Relaxed structures: Pm-3m NiAl(110) on Pnnm CrB4(101)

8 cells of NiAl(110) on 3 of CrB4(101), with [1-10] along [1-1-1]; the film is strained by +1.7% and −4.2% in the plane and −0.2% along its normal. The learned potential PET-MAD placed the film on the substrate, for up to three pairs of terminations. DFT then relaxed up to 6 Å on each side of the interface, with the rest of the substrate held and the rest of the film rigid, and the same atoms of each slab alone.

The interface (48 Al, 120 B, 30 Cr and 48 Ni atoms), relaxed in r2SCAN+rVV10:
246
Lattice="5.4516 5.4993 0 -10.9032 5.4993 0 0 0 35.84" pbc="T T F"
B -0.941 2.125 6.683
B -7.232 4.875 6.686
B -1.78 4.875 6.686
B 3.671 4.875 6.686
B -6.393 7.624 6.683
B -0.941 7.624 6.683
B 0.681 2.382 6.85
B -8.852 5.134 6.852
B -3.4 5.134 6.852
B 2.052 5.134 6.852
B -4.771 7.881 6.85
B 0.681 7.881 6.85
Cr 0 0.33 7.163
Cr -2.72 3.079 7.161
Cr 2.732 3.079 7.161
Cr -5.451 5.829 7.163
Cr 0 5.829 7.163
Cr -2.72 8.578 7.161
B -6.175 3.733 7.365
B -0.723 3.733 7.365
B -7.45 6.481 7.366
B -1.999 6.481 7.366
B 3.453 6.481 7.366
B -6.175 9.232 7.365
B -4.476 3.998 7.532
B 0.976 3.998 7.532
B -9.148 6.746 7.531
B -3.697 6.746 7.531
B 1.755 6.746 7.531
B -4.476 9.497 7.532
B -0.987 0.709 8.933
B -1.737 3.457 8.932
B -6.439 6.208 8.933
B -0.987 6.208 8.933
B -7.188 8.957 8.932
B -1.737 8.957 8.932
B 0.707 1 9.102
B -3.43 3.751 9.104
B 2.022 3.751 9.104
B -4.745 6.499 9.102
B 0.707 6.499 9.102
B -3.43 9.251 9.104
Cr -2.724 1.657 9.516
Cr -5.453 4.406 9.517
Cr -0.001 4.406 9.517
Cr -8.175 7.156 9.516
Cr -2.723 7.156 9.516
Cr -5.453 9.905 9.517
B -0.712 2.298 9.898
B -7.466 5.049 9.897
B -2.014 5.049 9.897
B 3.438 5.049 9.897
B -6.164 7.797 9.898
B -0.712 7.797 9.898
B -4.468 2.567 10.047
B 0.983 2.567 10.047
B -9.16 5.315 10.047
B -3.708 5.315 10.047
B 1.743 5.315 10.047
B -4.468 8.066 10.047
B -1.744 2.036 11.367
B -6.434 4.786 11.367
B -0.982 4.786 11.367
B 4.469 4.786 11.367
B -7.195 7.535 11.367
B -1.744 7.535 11.367
B -3.443 2.287 11.519
B 2.009 2.287 11.519
B -4.734 5.036 11.519
B 0.717 5.036 11.519
B -3.443 7.786 11.519
B -4.734 10.536 11.519
Cr -5.452 2.944 11.916
Cr 0 2.944 11.916
Cr -8.177 5.694 11.916
Cr -2.726 5.694 11.916
Cr 2.726 5.694 11.916
Cr -5.452 8.443 11.916
B -0.717 0.851 12.313
B -2.009 3.601 12.313
B 3.443 3.601 12.313
B -6.169 6.351 12.313
B -0.717 6.351 12.313
B -2.009 9.1 12.313
B 0.982 1.102 12.465
B -3.708 3.852 12.465
B 1.744 3.852 12.465
B -4.47 6.601 12.465
B 0.982 6.601 12.465
B -3.708 9.351 12.465
B -6.435 3.313 13.796
B -0.981 3.316 13.802
B -7.198 6.069 13.802
B -1.747 6.067 13.792
B 3.708 6.071 13.811
B -6.432 8.825 13.811
B -4.735 3.561 13.938
B -3.446 6.313 13.943
B 2.005 6.307 13.946
B -4.729 9.06 13.947
B 0.722 3.562 13.95
B -8.902 6.312 13.95
Cr -8.18 4.216 14.338
Cr -2.733 4.224 14.336
Cr -5.452 6.967 14.333
Cr -0.002 6.973 14.335
Cr 0.005 1.476 14.355
Cr 2.728 4.226 14.356
B -6.177 4.88 14.732
B -0.721 4.888 14.726
B -2.01 7.631 14.73
B -1.996 2.137 14.758
B 4.723 4.898 14.769
B -7.448 7.645 14.753
B -3.704 2.386 14.884
B 1.751 2.39 14.906
B -9.924 5.142 14.906
B -4.476 5.138 14.878
B 0.985 5.139 14.906
B -3.717 7.888 14.892
B -1.766 4.617 16.224
B -0.99 7.349 16.245
B -0.982 1.858 16.304
B -7.201 4.56 16.254
B 3.696 4.621 16.319
B -6.428 7.341 16.261
B 0.742 2.089 16.406
B -8.896 4.847 16.384
B -3.47 4.836 16.365
B 1.975 4.836 16.431
B -4.734 7.569 16.399
B 0.709 7.599 16.36
Cr -2.741 2.758 16.715
Cr -5.481 5.485 16.727
Cr -0.012 5.507 16.699
Cr -2.754 8.228 16.727
Cr 0.008 0.029 16.761
Cr 2.733 2.778 16.75
B -0.759 3.492 17.106
B -7.456 6.148 17.081
B -2.013 6.174 17.113
B -6.135 8.927 17.132
B -6.161 3.399 17.151
B -4.472 9.202 17.244
B -4.483 3.683 17.277
B 3.434 6.196 17.264
B -3.685 6.403 17.295
B -9.092 6.469 17.318
B 1.726 6.473 17.272
B 0.909 3.664 17.359
Al -0.831 1.981 18.962
Al -2.874 4.092 19.003
Ni -0.401 4.297 19.049
Al 1.922 4.769 19.049
Al -0.157 6.805 18.97
Ni -3.158 1.62 19.131
Ni 1.587 2.353 19.101
Ni -5.309 3.769 19.112
Al -4.961 6.186 19.144
Ni -2.6 6.563 19.084
Al -6.973 8.254 19.142
Al -2.197 8.995 19.072
Ni 4.262 5.157 19.153
Al -9.728 5.462 19.177
Ni -7.354 5.92 19.172
Ni -4.606 8.626 19.189
Ni -1.834 3.059 20.995
Ni -3.884 5.109 21.034
Al -1.5 5.462 21.04
Ni 0.879 5.811 21.019
Ni -1.168 7.866 20.995
Ni 0.188 1.063 21.093
Al -4.231 2.713 21.077
Al 0.543 3.424 21.117
Ni 2.928 3.802 21.099
Ni -8.66 4.459 21.097
Al -6.28 4.796 21.131
Al 3.264 6.18 21.146
Ni -5.949 7.225 21.092
Al -3.547 7.539 21.135
Al -8.338 6.883 21.162
Al -5.608 9.637 21.165
Al -0.841 2.063 23.118
Ni 1.546 2.402 23.148
Ni -5.249 3.746 23.122
Al -2.87 4.098 23.087
Ni -0.503 4.459 23.124
Al 1.881 4.807 23.119
Al -9.692 5.487 23.131
Ni -7.305 5.818 23.136
Al -4.912 6.158 23.116
Ni -2.524 6.49 23.116
Al -0.152 6.852 23.085
Al -6.964 8.237 23.136
Ni -4.576 8.567 23.131
Al -2.182 8.904 23.115
Ni -3.228 1.706 23.152
Ni 4.27 5.153 23.16
Ni 0.194 1.017 25.158
Al -4.237 2.736 25.154
Ni -1.851 3.079 25.158
Al 0.534 3.423 25.154
Ni 2.92 3.767 25.158
Ni -8.665 4.454 25.158
Al -6.281 4.798 25.154
Ni -3.895 5.141 25.158
Al -1.511 5.485 25.154
Ni 0.875 5.829 25.158
Al 3.259 6.173 25.154
Al -8.325 6.86 25.154
Ni -5.939 7.204 25.158
Al -3.555 7.548 25.154
Ni -1.169 7.891 25.158
Al -5.599 9.61 25.154
Ni -3.214 1.705 27.124
Ni 1.556 2.393 27.124
Ni -5.259 3.768 27.124
Ni -0.488 4.455 27.124
Ni 4.282 5.142 27.124
Ni -7.303 5.83 27.124
Ni -2.533 6.517 27.124
Ni -4.577 8.579 27.124
Al -0.83 2.049 27.177
Al -2.874 4.111 27.177
Al 1.896 4.799 27.177
Al -9.688 5.486 27.177
Al -4.918 6.174 27.177
Al -0.148 6.861 27.177
Al -6.963 8.236 27.177
Al -2.192 8.923 27.177
Ni 0.195 1.019 29.086
Ni -1.85 3.082 29.086
Ni 2.921 3.769 29.086
Ni -8.664 4.457 29.086
Ni -3.894 5.144 29.086
Ni 0.876 5.831 29.086
Ni -5.938 7.206 29.086
Ni -1.168 7.894 29.086
Al -4.236 2.738 29.267
Al 0.535 3.425 29.267
Al -6.28 4.8 29.267
Al -1.51 5.487 29.267
Al 3.26 6.175 29.267
Al -8.324 6.862 29.267
Al -3.554 7.55 29.267
Al -5.599 9.612 29.267

The strained slab of Pm-3m NiAl(110) alone (48 Al and 48 Ni atoms), relaxed in r2SCAN+rVV10:
96
Lattice="5.4516 5.4993 0 -10.9032 5.4993 0 0 0 24" pbc="T T F"
Al -0.823 2.058 6.812
Al -2.867 4.12 6.812
Al 1.903 4.808 6.812
Al -9.681 5.495 6.812
Al -4.911 6.183 6.812
Al -0.141 6.87 6.812
Al -6.956 8.245 6.812
Al -2.186 8.932 6.812
Ni -3.208 1.714 7.051
Ni 1.562 2.402 7.051
Ni -5.252 3.777 7.051
Ni -0.482 4.464 7.051
Ni 4.288 5.151 7.051
Ni -7.296 5.839 7.051
Ni -2.526 6.526 7.051
Ni -4.571 8.589 7.051
Al -4.23 2.745 8.941
Al 0.54 3.433 8.941
Al -6.274 4.808 8.941
Al -1.504 5.495 8.941
Al 3.266 6.182 8.941
Al -8.319 6.87 8.941
Al -3.549 7.557 8.941
Al -5.593 9.619 8.941
Ni 0.199 1.027 8.976
Ni -1.845 3.089 8.976
Ni 2.925 3.776 8.976
Ni -8.659 4.464 8.976
Ni -3.889 5.151 8.976
Ni 0.881 5.839 8.976
Ni -5.934 7.213 8.976
Ni -1.163 7.901 8.976
Ni -3.208 1.714 10.953
Al -0.823 2.058 10.979
Ni 1.562 2.401 10.953
Ni -5.252 3.776 10.953
Al -2.867 4.12 10.979
Ni -0.482 4.464 10.953
Al 1.903 4.807 10.979
Ni 4.288 5.151 10.953
Al -9.682 5.495 10.979
Ni -7.297 5.838 10.953
Al -4.912 6.182 10.979
Ni -2.526 6.526 10.953
Al -0.141 6.87 10.979
Al -6.956 8.245 10.979
Ni -4.571 8.588 10.953
Al -2.186 8.932 10.979
Ni 0.2 1.026 13.005
Al -4.231 2.745 13.001
Ni -1.845 3.089 13.005
Al 0.54 3.432 13.001
Ni 2.926 3.776 13.005
Ni -8.659 4.463 13.005
Al -6.275 4.807 13.001
Ni -3.889 5.151 13.005
Al -1.505 5.495 13.001
Ni 0.881 5.838 13.005
Al 3.265 6.182 13.001
Al -8.319 6.87 13.001
Ni -5.933 7.213 13.005
Al -3.549 7.557 13.001
Ni -1.163 7.901 13.005
Al -5.593 9.619 13.001
Ni -3.208 1.715 14.97
Al -0.824 2.058 15.024
Ni 1.562 2.402 14.97
Ni -5.253 3.777 14.97
Al -2.868 4.121 15.024
Ni -0.482 4.464 14.97
Al 1.902 4.808 15.024
Ni 4.288 5.152 14.97
Al -9.682 5.496 15.024
Ni -7.297 5.839 14.97
Al -4.912 6.183 15.024
Ni -2.527 6.526 14.97
Al -0.142 6.87 15.024
Al -6.957 8.245 15.024
Ni -4.571 8.589 14.97
Al -2.186 8.933 15.024
Ni 0.201 1.029 16.933
Ni -1.843 3.091 16.933
Ni 2.927 3.778 16.933
Ni -8.658 4.466 16.933
Ni -3.888 5.153 16.933
Ni 0.882 5.841 16.933
Ni -5.932 7.216 16.933
Ni -1.162 7.903 16.933
Al -4.23 2.747 17.113
Al 0.541 3.434 17.113
Al -6.274 4.809 17.113
Al -1.504 5.497 17.113
Al 3.266 6.184 17.113
Al -8.318 6.872 17.113
Al -3.548 7.559 17.113
Al -5.593 9.621 17.113
